Relaxed point defects in Sc2GeO5 (C2/c)

Each is one defect in a periodic cell, named by the atoms that it adds and removes. Nearby atoms may have rearranged, and its site needn't be the most stable one. Unless it was free, the lattice is the bulk crystal's, which may come from another functional.

One O vacancy (Ge12O59Sc24, charge +2), loosely relaxed in r2SCAN:
95
Lattice="0 10.4912 0 -0.6478 0 10.6346 10.918 0 0.0022" pbc="T T T"
Ge 7.273 1.109 0.436
O 5.778 2.027 0.465
Ge 1.788 6.366 0.522
O 0.303 7.285 0.518
Sc 3.788 1.497 0.641
Sc 10.72 1.445 0.732
Sc 5.304 6.702 0.746
Sc 9.178 6.792 0.659
O 1.787 2.075 0.788
O 7.228 7.355 0.79
O 8.718 1.868 1.083
O 3.254 7.123 1.099
O 5.495 4.716 1.2
O 8.952 4.748 1.168
O 0.057 9.974 1.216
O 3.483 9.982 1.208
O 7.049 10.017 1.183
O 1.64 4.779 1.341
O 3.832 2.748 2.322
O 9.266 8.036 2.361
Sc 1.794 3.102 2.509
O -0.154 2.467 2.613
Ge 5.286 3.715 2.648
Sc 7.213 8.554 2.597
Sc 8.81 3.32 2.673
O 5.285 7.71 2.664
Sc 3.368 8.527 2.72
Ge 10.745 8.957 2.669
O 6.779 2.824 2.958
O 1.304 8.019 3.005
O 8.979 4.828 4.046
O 4.972 4.733 4.074
O 3.524 9.997 4.118
O 7.119 10.007 4.101
O 10.547 9.99 4.109
O 1.897 1.876 4.189
O 7.324 7.162 4.241
Sc -0.166 1.49 4.522
O 8.824 2.138 4.485
O 3.337 7.327 4.548
Sc 6.864 1.546 4.629
Sc 5.297 6.71 4.573
Ge 3.345 1.109 4.832
O 4.823 2.045 4.801
Ge 8.787 6.402 4.831
Sc 1.377 6.929 4.787
O 10.281 7.326 4.854
O -0.02 3.353 5.58
O 5.434 8.45 5.826
Ge 6.929 9.373 5.77
Sc 8.812 3.729 5.896
Sc 4.971 3.785 6.033
Sc 3.437 8.943 6.002
O 6.89 3.137 6.076
O 1.436 8.377 6.144
Sc 10.399 9.079 6.092
O 2.936 3.34 6.44
O 8.393 8.661 6.437
O 3.145 0.481 6.509
O 6.733 0.481 6.504
O -0.194 0.594 6.521
O 1.302 5.638 6.519
O 5.191 5.747 6.525
O 8.608 5.743 6.494
Ge 1.29 3.884 6.577
O 8.958 2.514 7.622
O 3.475 7.66 7.663
Sc 6.918 1.944 7.901
Ge 10.407 1.585 7.951
Sc 3.183 1.879 8.039
O 4.999 2.736 7.971
Ge 4.975 6.755 7.976
Sc 1.442 7.204 7.99
Sc 8.503 7.185 8.015
O -0.473 8.024 7.978
O 0.936 2.767 8.076
O 6.463 7.666 8.283
O 3.195 0.415 9.418
O 6.857 0.482 9.404
O -0.556 0.564 9.379
O 4.733 5.734 9.409
O 8.717 5.716 9.405
O 7.036 3.373 9.516
O 1.321 5.701 9.48
O 1.555 8.589 9.552
O 3.029 3.079 9.808
O 8.514 8.373 9.836
Sc 4.997 3.777 9.89
Sc -0.484 9.017 9.895
Sc 6.551 8.925 9.96
O 10.006 3.191 10.108
Sc 1.112 3.711 10.066
Ge 8.501 4.123 10.13
O 4.516 8.414 10.113
Ge 3.022 9.315 10.187

One Sc vacancy (Ge12O60Sc23, charge -3), relaxed in r2SCAN:
95
Lattice="0 10.4912 0 -0.6478 0 10.6346 10.918 0 0.0022" pbc="T T T"
Ge 1.795 6.221 0.423
O 0.318 7.25 0.449
Ge 7.271 1.124 0.482
Sc 3.679 1.639 0.628
O 5.802 2.058 0.584
Sc 9.212 6.771 0.636
Sc 10.831 1.523 0.698
Sc 5.256 6.719 0.72
O 7.225 7.356 0.785
O 1.788 1.881 1.076
O 3.228 7.117 1.073
O 8.725 1.805 1.176
O 8.937 4.747 1.177
O 5.562 4.774 1.237
O 0.017 9.955 1.183
O 3.517 9.979 1.205
O 7.055 10 1.198
O 1.488 4.907 1.49
O 9.267 8.021 2.341
O 3.829 2.851 2.365
Sc 1.756 3.307 2.571
O 5.292 7.725 2.648
Sc 7.219 8.527 2.584
Ge 10.743 8.97 2.639
O 10.723 2.506 2.707
Sc 8.845 3.299 2.689
Ge 5.311 3.742 2.658
Sc 3.343 8.54 2.668
O 6.791 2.834 3.005
O 1.31 8.071 2.979
O 5.1 4.754 4.11
O 8.96 4.783 4.099
O 3.529 10.026 4.1
O 7.122 10.007 4.097
O 10.5 9.987 4.077
O 1.705 4.741 4.191
O 7.33 7.121 4.209
O 1.868 1.872 4.278
O 8.809 2.122 4.53
O 3.36 7.357 4.507
Sc -0.168 1.481 4.576
Sc 5.282 6.724 4.562
Sc 1.408 6.764 4.639
Sc 6.865 1.568 4.659
O 4.829 2.043 4.822
Ge 8.788 6.371 4.847
O 10.284 7.278 4.802
Ge 3.331 1.122 4.878
O -0.054 3.238 5.788
O 5.434 8.46 5.798
Ge 6.931 9.372 5.769
Ge 1.462 4.122 5.852
Sc 8.856 3.685 5.975
Sc 3.383 8.953 5.967
O 6.901 3.127 6.102
Sc 4.965 3.775 6.082
O 1.441 8.394 6.07
Sc 10.435 9.03 6.059
O 2.953 3.414 6.447
O 8.379 8.593 6.384
O -0.393 0.496 6.515
O 3.194 0.476 6.543
O 6.742 0.465 6.525
O 1.236 5.744 6.525
O 8.586 5.732 6.514
O 5.217 5.765 6.53
O 8.925 2.442 7.643
O 3.502 7.688 7.633
Sc 6.896 1.96 7.94
Ge 10.427 1.54 8
O 5.013 2.803 7.96
Ge 4.978 6.776 7.975
Sc 1.451 7.187 7.963
Sc 8.515 7.186 8.026
O 10.416 8.01 7.959
Sc 2.978 2.024 8.119
O 1.04 2.316 8.091
O 6.463 7.708 8.262
O 3.308 0.485 9.441
O 6.795 0.48 9.441
O 10.167 0.472 9.399
O 8.633 5.694 9.4
O 4.803 5.762 9.415
O 1.488 5.868 9.392
O 1.557 8.759 9.45
O 7.031 3.334 9.563
O 8.493 8.353 9.829
O 3.137 3.087 9.867
Sc 4.963 3.756 9.907
Sc -0.467 9.008 9.896
Sc 6.545 8.928 9.976
O 9.946 3.105 10.089
Ge 8.53 4.077 10.143
O 4.509 8.437 10.092
Ge 3.029 9.397 10.16

One Sc vacancy (Ge12O60Sc23, charge -2, atomic moments summing to 0.8 μB), loosely relaxed in r2SCAN:
95
Lattice="0 10.4912 0 -0.6478 0 10.6346 10.918 0 0.0022" pbc="T T T"
Ge 1.804 6.227 0.427
O 0.327 7.246 0.449
Ge 7.257 1.124 0.475
O 5.782 2.066 0.545
Sc 9.216 6.773 0.643
Sc 10.795 1.517 0.708
Sc 3.691 1.588 0.661
Sc 5.262 6.722 0.73
O 7.229 7.354 0.789
O 1.79 1.914 1.032
O 3.231 7.111 1.085
O 8.709 1.814 1.167
O 8.954 4.739 1.173
O 5.543 4.761 1.225
O 0.035 9.968 1.198
O 3.504 9.978 1.2
O 7.035 10.008 1.197
O 1.491 4.881 1.46
O 9.271 8.034 2.339
O 3.824 2.833 2.362
Sc 1.755 3.318 2.585
O 5.294 7.726 2.649
Sc 7.222 8.535 2.589
O 10.728 2.495 2.697
Sc 8.843 3.303 2.692
Ge 5.303 3.737 2.657
Sc 3.344 8.531 2.676
Ge 10.745 8.977 2.652
O 6.785 2.827 2.989
O 1.309 8.069 2.98
O 5.089 4.752 4.105
O 8.979 4.786 4.102
O 3.528 10.025 4.094
O 7.125 10.012 4.1
O 10.51 9.993 4.094
O 1.689 4.745 4.181
O 7.335 7.122 4.208
O 1.868 1.877 4.266
O 8.81 2.131 4.534
O 3.361 7.359 4.51
Sc -0.17 1.482 4.581
Sc 5.288 6.726 4.562
Sc 1.404 6.776 4.644
Sc 6.864 1.568 4.656
O 4.826 2.046 4.82
Ge 8.794 6.377 4.847
O 10.285 7.294 4.807
Ge 3.332 1.121 4.861
O -0.043 3.224 5.827
Ge 1.463 4.13 5.846
O 5.437 8.46 5.801
Ge 6.933 9.374 5.771
Sc 8.849 3.695 5.976
Sc 3.388 8.945 5.965
O 6.891 3.133 6.108
Sc 4.959 3.783 6.07
O 1.443 8.392 6.083
Sc 10.437 9.036 6.073
O 2.944 3.406 6.447
O 8.383 8.605 6.393
O -0.355 0.514 6.543
O 3.18 0.479 6.53
O 6.736 0.47 6.524
O 1.236 5.745 6.525
O 8.588 5.737 6.512
O 5.215 5.765 6.528
O 8.91 2.443 7.643
O 3.503 7.691 7.637
Sc 6.887 1.955 7.936
Ge 10.401 1.55 8.021
O 4.989 2.799 7.978
Ge 4.982 6.78 7.97
Sc 1.454 7.184 7.958
Sc 8.517 7.189 8.024
O 10.423 8.012 7.966
Sc 3.003 1.976 8.075
O 1.03 2.365 8.1
O 6.466 7.706 8.267
O 3.294 0.476 9.436
O 6.796 0.484 9.437
O 10.195 0.475 9.413
O 8.652 5.696 9.399
O 4.803 5.76 9.41
O 1.523 5.851 9.401
O 1.559 8.736 9.458
O 7.023 3.354 9.559
O 8.499 8.356 9.836
O 3.104 3.049 9.852
Sc 4.987 3.785 9.899
Sc -0.463 8.999 9.904
Sc 6.55 8.926 9.977
O 9.932 3.072 10.059
Ge 8.535 4.084 10.134
O 4.51 8.431 10.098
Ge 3.029 9.38 10.158

One Ge vacancy (Ge11O60Sc24, charge -4), loosely relaxed in r2SCAN:
95
Lattice="0 10.4912 0 -0.6478 0 10.6346 10.918 0 0.0022" pbc="T T T"
O 0.209 7.235 0.425
Ge 7.271 1.093 0.456
O 5.778 2.026 0.504
Sc 10.803 1.375 0.743
Sc 3.717 1.545 0.669
Sc 5.313 6.741 0.66
Sc 9.179 6.789 0.709
O 7.193 7.4 0.71
O 1.805 2.167 0.813
O 3.36 7.389 0.781
Ge 1.76 6.526 0.854
O 0.209 10.037 1.041
O 8.723 1.854 1.071
O 8.902 4.72 1.143
O 5.505 4.753 1.211
O 7.116 9.987 1.195
O 1.728 4.802 1.322
O 3.554 10.017 1.251
O 3.83 2.798 2.368
O 1.706 7.258 2.634
Sc 7.232 8.458 2.616
O -0.161 2.522 2.657
Sc 1.749 3.274 2.653
Sc 8.847 3.273 2.665
Ge 5.298 3.738 2.658
O 8.889 7.257 2.683
O 5.297 7.632 2.658
Sc 3.361 8.458 2.702
O 6.766 2.797 2.948
O 8.867 4.803 3.994
O 5.092 4.753 4.106
O 3.48 9.988 4.122
O 7.044 10.017 4.066
O 1.873 1.854 4.246
O 1.694 4.72 4.174
O 10.391 10.036 4.275
O 8.791 2.166 4.504
Ge 8.836 6.527 4.463
O 7.236 7.389 4.535
Sc -0.206 1.375 4.573
Sc 6.879 1.545 4.649
Sc 1.417 6.788 4.606
O 3.403 7.4 4.607
Sc 5.283 6.741 4.657
O 4.818 2.025 4.813
Ge 3.325 1.093 4.861
O 10.387 7.235 4.891
Ge 6.956 9.316 5.729
O -0.075 3.27 5.846
Ge 1.452 4.119 5.846
Sc 8.827 3.835 5.903
O 5.396 8.51 5.918
Sc 3.358 8.936 6.04
Sc 10.454 9.091 5.97
O 6.877 3.154 6.097
Sc 4.947 3.75 6.063
O 1.46 8.371 6.119
O 8.598 5.838 6.296
O 2.922 3.334 6.431
O 6.741 0.471 6.475
O 8.427 8.797 6.529
O 3.166 0.499 6.55
O -0.15 0.596 6.598
O 1.36 5.705 6.595
O 5.161 5.727 6.552
O 8.932 2.552 7.626
O 3.467 7.651 7.699
Sc 6.929 1.935 7.876
Sc 8.57 7.17 7.916
Ge -0.485 1.643 7.974
O 4.974 2.748 7.976
Ge 4.975 6.783 7.976
Sc 1.378 7.169 8.035
O -0.485 7.926 7.976
Sc 3.02 1.935 8.076
O 1.016 2.552 8.324
O 6.482 7.651 8.253
O 6.782 0.499 9.401
O 10.098 0.597 9.353
O 4.788 5.727 9.4
O 8.588 5.706 9.357
O 1.522 8.796 9.422
O 3.207 0.472 9.477
O 7.026 3.335 9.519
O 1.35 5.838 9.656
O 8.489 8.372 9.833
O 3.071 3.154 9.854
Sc 5.002 3.751 9.888
Sc 6.59 8.936 9.911
Sc 1.121 3.834 10.048
O 4.552 8.51 10.034
Sc -0.506 9.091 9.981
O 10.023 3.271 10.104
Ge 8.496 4.12 10.105
Ge 2.992 9.317 10.223

One Ge vacancy (Ge11O60Sc24, charge -3, atomic moments summing to 0.9 μB), loosely relaxed in r2SCAN:
95
Lattice="0 10.4912 0 -0.6478 0 10.6346 10.918 0 0.0022" pbc="T T T"
O 0.214 7.27 0.43
Ge 7.268 1.093 0.46
O 5.775 2.022 0.505
Sc 3.716 1.544 0.664
Sc 5.314 6.736 0.66
Sc 9.173 6.789 0.713
O 7.197 7.4 0.709
Sc 10.78 1.463 0.753
O 1.791 2.168 0.814
O 3.36 7.38 0.782
Ge 1.759 6.534 0.858
O 0.129 10.045 1.05
O 8.717 1.868 1.077
O 8.9 4.725 1.146
O 5.508 4.749 1.21
O 3.519 10.016 1.245
O 7.127 9.987 1.199
O 1.716 4.809 1.312
O 3.829 2.799 2.363
Sc 1.774 3.293 2.647
O 1.696 7.272 2.633
Sc 7.225 8.456 2.616
O -0.161 2.531 2.657
Sc 8.822 3.293 2.671
Ge 5.298 3.739 2.658
O 8.9 7.271 2.684
O 5.298 7.63 2.658
Sc 3.371 8.456 2.701
O 6.767 2.799 2.954
O 8.88 4.808 4.005
O 5.089 4.749 4.107
O 3.47 9.987 4.118
O 7.075 10.016 4.072
O 1.879 1.867 4.239
O 1.695 4.724 4.171
O 10.464 10.042 4.262
O 8.805 2.167 4.502
Ge 8.837 6.534 4.459
O 7.236 7.38 4.535
Sc -0.184 1.461 4.562
Sc 1.423 6.788 4.604
O 3.4 7.4 4.608
Sc 6.88 1.543 4.653
Sc 5.283 6.735 4.656
O 4.821 2.022 4.812
Ge 3.327 1.093 4.857
O 10.382 7.268 4.888
Ge 6.957 9.314 5.733
O -0.064 3.256 5.83
Ge 1.461 4.121 5.843
Sc 8.827 3.837 5.917
O 5.397 8.51 5.915
Sc 3.365 8.936 6.04
Sc 10.463 9.039 6.028
O 6.888 3.151 6.1
Sc 4.952 3.749 6.065
O 1.46 8.363 6.129
O 8.618 5.84 6.302
O 2.925 3.34 6.437
O 3.151 0.499 6.544
O 6.745 0.467 6.477
O 8.431 8.787 6.53
O -0.192 0.568 6.569
O 1.334 5.704 6.589
O 5.165 5.724 6.55
O 8.943 2.531 7.637
O 3.468 7.644 7.698
Sc 6.924 1.93 7.879
Sc 8.547 7.154 7.914
Ge -0.484 1.612 7.974
O 4.974 2.74 7.976
Ge 4.975 6.774 7.975
Sc 1.402 7.154 8.036
O -0.484 7.947 7.974
Sc 3.024 1.93 8.073
O 1.005 2.533 8.315
O 6.482 7.644 8.254
O 6.798 0.499 9.408
O 10.143 0.569 9.382
O 4.784 5.724 9.401
O 8.615 5.705 9.363
O 1.518 8.787 9.422
O 3.202 0.468 9.476
O 7.023 3.341 9.514
O 1.33 5.841 9.651
O 8.488 8.364 9.823
O 3.061 3.151 9.852
Sc 4.996 3.749 9.886
Sc 6.583 8.936 9.911
Sc -0.515 9.038 9.921
Sc 1.121 3.838 10.035
O 4.552 8.511 10.037
O 10.012 3.258 10.122
Ge 8.486 4.122 10.109
Ge 2.991 9.315 10.219

One interstitial O atom (Ge12O61Sc24, charge -2), relaxed in r2SCAN:
97
Lattice="0 10.4912 0 -0.6478 0 10.6346 10.918 0 0.0022" pbc="T T T"
Ge 7.292 1.128 0.397
O 5.777 1.983 0.414
Ge 1.873 6.365 0.481
O 0.364 7.277 0.499
Sc 3.76 1.597 0.701
Sc 9.231 6.793 0.655
Sc 10.752 1.498 0.775
O 1.765 2.127 0.806
O 7.304 7.379 0.786
O 5.09 4.549 0.94
Sc 5.414 6.577 0.963
O 8.703 1.918 1.09
O 1.603 4.772 1.206
O 8.921 4.759 1.159
O 3.317 7.085 1.169
O 0.067 9.996 1.229
O 3.447 10.044 1.206
O 7.169 10.039 1.175
O 3.835 2.805 2.383
O 9.319 8.019 2.36
Sc 1.824 3.305 2.619
Sc 7.258 8.599 2.596
O 10.736 2.503 2.657
Sc 8.746 3.36 2.699
Ge 5.271 4.006 2.681
O 5.326 8.038 2.655
Sc 3.4 8.597 2.702
Ge -0.14 8.971 2.671
O 6.139 5.663 2.757
O 6.701 2.914 2.981
O 1.337 8.056 2.977
O 1.575 4.767 4.11
O 8.969 4.846 4.098
O 3.462 10.04 4.113
O 10.547 10.004 4.103
O 7.206 10.079 4.071
O 1.843 1.902 4.257
O 4.572 4.603 4.27
Sc 5.357 6.601 4.418
O 7.418 7.388 4.406
Sc -0.208 1.512 4.55
O 8.788 2.177 4.496
O 3.407 7.351 4.48
Sc 6.812 1.589 4.616
Sc 1.462 6.804 4.655
O 10.34 7.312 4.84
Ge 3.286 1.119 4.889
O 4.81 1.96 4.914
Ge 8.822 6.434 4.856
Ge 7.001 9.324 5.699
O -0.071 3.234 5.825
Ge 1.445 4.12 5.78
O 5.475 8.462 5.769
Sc 3.479 8.9 5.945
Sc 8.812 3.724 5.967
O 6.872 3.146 6.097
Sc 4.896 3.764 6.071
O 1.501 8.358 6.121
Sc 10.495 9.04 6.082
O 3.079 0.425 6.534
O 6.77 0.442 6.465
O -0.26 0.534 6.526
O 2.863 3.334 6.453
O 1.313 5.715 6.538
O 5.304 5.748 6.501
O 8.636 5.767 6.52
O 8.47 8.722 6.491
O 8.918 2.442 7.641
O 3.557 7.667 7.655
Sc 6.869 1.891 7.862
O 4.938 2.662 7.945
Ge 5.059 6.751 7.942
Sc 1.517 7.189 7.936
Ge 10.397 1.528 7.981
Sc 3.005 1.877 8.031
Sc 8.554 7.227 8.023
O -0.414 8.019 7.991
O 0.961 2.437 8.288
O 6.517 7.717 8.257
O 3.223 0.431 9.427
O 6.859 0.452 9.383
O 10.2 0.5 9.421
O 1.411 5.725 9.442
O 4.865 5.737 9.371
O 8.689 5.709 9.398
O 7.014 3.345 9.495
O 1.616 8.578 9.58
O 2.998 3.06 9.778
Sc 4.937 3.747 9.808
O 8.559 8.364 9.844
Sc -0.432 9.017 9.902
Sc 1.093 3.683 9.975
Sc 6.561 8.901 9.978
O 9.96 3.195 10.11
Ge 8.46 4.113 10.126
O 4.553 8.416 10.198
Ge 3.078 9.348 10.205

One interstitial O atom (Ge12O61Sc24, charge -1, atomic moments summing to 0.9 μB), loosely relaxed in r2SCAN:
97
Lattice="0 10.4912 0 -0.6478 0 10.6346 10.918 0 0.0022" pbc="T T T"
Ge 7.276 1.154 0.433
O 5.78 2.055 0.456
Ge 1.849 6.374 0.481
O 0.345 7.29 0.495
Sc 3.752 1.586 0.692
Sc 9.214 6.815 0.653
Sc 10.757 1.497 0.763
O 1.773 2.134 0.804
O 7.284 7.423 0.773
Sc 5.378 6.675 0.868
O 8.711 1.922 1.094
O 5.027 4.626 1.055
O 3.294 7.141 1.119
O 1.62 4.782 1.217
O 8.951 4.772 1.175
O 0.079 10.002 1.221
O 3.451 10.041 1.205
O 7.109 10.064 1.195
O 9.304 8.058 2.344
O 3.83 2.748 2.414
O 6.263 5.528 2.516
Sc 1.801 3.298 2.624
Sc 7.257 8.607 2.599
O 10.745 2.501 2.663
Sc 8.774 3.348 2.704
Ge 5.259 3.863 2.716
O 5.312 7.948 2.655
Sc 3.38 8.599 2.703
Ge -0.138 8.979 2.66
O 6.715 2.842 2.988
O 1.335 8.053 2.971
O 1.609 4.754 4.12
O 9.004 4.802 4.114
O 3.493 10.035 4.12
O 7.182 10.043 4.107
O 10.553 9.999 4.101
O 4.691 4.638 4.241
O 7.378 7.192 4.244
O 1.857 1.892 4.261
Sc 5.33 6.624 4.405
O 8.802 2.154 4.509
O 3.399 7.344 4.479
Sc -0.19 1.497 4.562
Sc 6.838 1.571 4.648
Sc 1.444 6.793 4.649
O 10.325 7.299 4.814
Ge 3.308 1.12 4.888
O 4.826 1.98 4.913
Ge 8.822 6.398 4.851
O 5.472 8.417 5.748
O -0.047 3.211 5.845
Ge 1.456 4.117 5.791
Ge 6.958 9.346 5.751
Sc 8.839 3.71 5.976
Sc 3.461 8.898 5.952
O 6.889 3.138 6.111
Sc 4.924 3.769 6.091
O 1.488 8.355 6.106
Sc 10.477 9.027 6.065
O 8.433 8.635 6.405
O 3.111 0.437 6.542
O 6.751 0.442 6.519
O -0.269 0.516 6.534
O 2.89 3.348 6.455
O 1.296 5.715 6.535
O 5.276 5.746 6.522
O 8.625 5.752 6.518
O 8.935 2.443 7.657
O 3.54 7.666 7.659
Sc 6.897 1.923 7.898
Sc 1.492 7.193 7.93
Ge 10.416 1.526 7.981
Sc 3.022 1.893 8.037
O 4.957 2.716 7.979
Ge 5.042 6.76 7.955
Sc 8.535 7.219 8.018
O -0.443 8.022 7.973
O 0.986 2.427 8.3
O 6.495 7.738 8.256
O 3.249 0.457 9.443
O 6.838 0.492 9.412
O 10.196 0.512 9.425
O 1.391 5.737 9.442
O 8.678 5.726 9.406
O 4.857 5.761 9.413
O 7.021 3.377 9.513
O 1.597 8.622 9.538
O 3.025 3.101 9.808
Sc 4.955 3.76 9.82
O 8.542 8.384 9.829
Sc -0.447 9.029 9.891
Sc 1.097 3.696 9.979
Sc 6.56 8.943 9.969
O 9.973 3.208 10.113
Ge 8.479 4.13 10.142
O 4.542 8.442 10.175
Ge 3.055 9.361 10.193

One interstitial Sc atom (Ge12O60Sc25, charge +3), loosely relaxed in r2SCAN:
97
Lattice="0 10.4912 0 -0.6478 0 10.6346 10.918 0 0.0022" pbc="T T T"
Ge 1.832 6.444 0.358
Ge 7.184 1.173 0.522
O 0.303 7.253 0.522
Sc 3.657 1.558 0.633
Sc 10.658 1.424 0.693
O 5.716 2.18 0.705
Sc 5.41 6.788 0.683
Sc 9.195 6.796 0.675
O 1.706 2.091 0.77
O 7.269 7.418 0.779
O 8.668 1.91 1.087
O 8.873 4.769 1.221
O 0.068 9.973 1.201
O 3.487 10.009 1.188
O 7.017 10.056 1.228
O 1.834 4.847 1.303
O 5.226 4.816 1.297
O 3.298 6.98 1.253
O 3.709 2.877 2.344
O 9.289 8.053 2.352
Ge 5.357 3.522 2.544
Sc 1.61 3.102 2.564
O 5.335 7.722 2.648
Sc 7.263 8.589 2.625
O 10.686 2.383 2.651
Sc 8.843 3.315 2.728
Sc 3.418 8.645 2.713
Ge -0.152 8.98 2.657
Sc 3.368 5.448 2.75
O 6.849 2.8 3.036
O 1.362 8.101 2.972
O 4.961 4.729 3.932
O 1.793 4.732 4.007
O 9.057 4.778 4.119
O 10.519 9.959 4.12
O 1.862 1.794 4.179
O 3.378 7.015 4.188
O 7.378 7.108 4.207
O 3.56 9.979 4.191
O 7.126 9.993 4.161
Sc -0.194 1.423 4.602
O 8.825 2.117 4.567
Sc 5.421 6.723 4.611
Sc 6.894 1.522 4.712
O 4.84 2.048 4.734
Sc 1.356 6.877 4.675
Ge 3.347 1.134 4.848
O 10.296 7.309 4.832
Ge 8.825 6.36 4.86
O 0.004 3.232 5.737
Ge 1.506 4.109 5.72
O 5.413 8.43 5.803
Ge 6.925 9.361 5.828
Sc 8.869 3.696 5.994
O 6.891 3.128 6.123
Sc 4.976 3.752 6.055
O 1.513 8.371 6.075
Sc 3.434 9.036 6.097
Sc 10.425 9.037 6.082
O 2.936 3.314 6.332
O 1.324 5.704 6.448
O 8.397 8.629 6.444
O -0.232 0.512 6.548
O 3.174 0.518 6.535
O 5.199 5.745 6.502
O 8.604 5.736 6.525
O 6.678 0.453 6.574
O 8.941 2.446 7.678
O 3.502 7.678 7.668
Sc 6.886 1.966 7.946
Sc 1.462 7.14 7.894
Ge 10.423 1.528 7.979
Sc 3.006 1.973 8.017
O 4.935 2.808 7.972
Ge 5.008 6.773 7.952
Sc 8.521 7.183 8.035
O -0.424 8.007 7.972
O 0.972 2.484 8.273
O 6.468 7.719 8.269
O 3.111 0.453 9.4
O 10.22 0.494 9.406
O 1.343 5.676 9.398
O 8.65 5.719 9.44
O 4.779 5.769 9.406
O 6.668 0.561 9.476
O 6.962 3.388 9.561
O 1.609 8.382 9.719
O 3.013 3.101 9.839
Sc 4.924 3.803 9.846
O 8.527 8.394 9.829
Sc -0.476 9.005 9.892
Sc 1.048 3.677 9.965
Sc 6.58 8.993 9.96
O 4.527 8.472 10.12
O 9.946 3.237 10.179
Ge 8.431 4.131 10.185
Ge 3.022 9.359 10.156

One interstitial Sc atom (Ge12O60Sc25, charge +2, atomic moments summing to 0.8 μB), loosely relaxed in r2SCAN:
97
Lattice="0 10.4912 0 -0.6478 0 10.6346 10.918 0 0.0022" pbc="T T T"
Ge 1.818 6.44 0.361
Ge 7.196 1.175 0.509
O 0.295 7.272 0.509
Sc 3.665 1.568 0.636
Sc 10.675 1.434 0.696
O 5.718 2.159 0.683
Sc 5.392 6.784 0.717
Sc 9.19 6.8 0.674
O 1.715 2.095 0.774
O 7.268 7.418 0.78
O 8.678 1.925 1.066
O 8.884 4.768 1.227
O 0.058 9.981 1.199
O 3.473 10.019 1.192
O 7.048 10.064 1.224
O 1.75 4.839 1.255
O 5.37 4.8 1.27
O 3.29 6.95 1.252
O 3.723 2.949 2.325
O 9.294 8.053 2.348
Sc 1.628 3.14 2.576
Ge 5.389 3.549 2.555
O 5.35 7.808 2.632
Sc 7.267 8.601 2.626
O 10.686 2.386 2.656
Sc 8.851 3.304 2.731
Sc 3.416 8.613 2.708
Ge -0.15 8.982 2.654
Sc 3.332 5.343 2.76
O 6.856 2.756 3.017
O 1.355 8.102 2.964
O 5.014 4.7 3.972
O 1.7 4.732 4.063
O 9.034 4.77 4.123
O 10.513 9.964 4.115
O 1.868 1.794 4.178
O 7.376 7.112 4.195
O 3.557 9.986 4.159
O 7.143 9.999 4.167
O 3.383 7.102 4.286
Sc -0.19 1.425 4.601
O 8.824 2.114 4.571
Sc 5.39 6.714 4.563
Sc 1.373 6.831 4.645
Sc 6.891 1.516 4.716
O 4.836 2.033 4.737
O 10.293 7.299 4.827
Ge 3.343 1.118 4.858
Ge 8.815 6.362 4.857
O -0.014 3.21 5.781
Ge 1.476 4.11 5.763
O 5.425 8.425 5.808
Ge 6.927 9.354 5.83
Sc 8.861 3.696 5.996
Sc 4.974 3.762 6.041
Sc 3.422 8.973 6.022
O 6.888 3.125 6.122
O 1.49 8.366 6.083
Sc 10.433 9.02 6.072
O 2.93 3.314 6.336
O 8.398 8.619 6.441
O -0.24 0.504 6.546
O 3.173 0.484 6.534
O 1.313 5.703 6.489
O 5.196 5.745 6.503
O 8.599 5.735 6.526
O 6.693 0.45 6.578
O 8.938 2.442 7.68
O 3.501 7.689 7.661
Sc 6.881 1.965 7.945
Ge 5.002 6.777 7.946
Sc 1.462 7.162 7.891
Ge 10.427 1.53 7.973
Sc 3.021 1.963 8.01
O 4.939 2.804 7.972
Sc 8.517 7.185 8.036
O -0.438 8.012 7.979
O 0.983 2.475 8.276
O 6.467 7.716 8.275
O 3.136 0.468 9.413
O 10.223 0.501 9.404
O 1.34 5.693 9.386
O 8.646 5.718 9.442
O 4.767 5.779 9.404
O 6.683 0.554 9.467
O 6.967 3.39 9.558
O 1.604 8.417 9.705
O 3.018 3.114 9.838
O 8.52 8.396 9.828
Sc 4.933 3.818 9.856
Sc -0.481 9.012 9.888
Sc 1.052 3.692 9.968
Sc 6.571 8.985 9.966
O 4.523 8.474 10.132
O 9.948 3.234 10.163
Ge 8.435 4.13 10.191
Ge 3.023 9.371 10.162
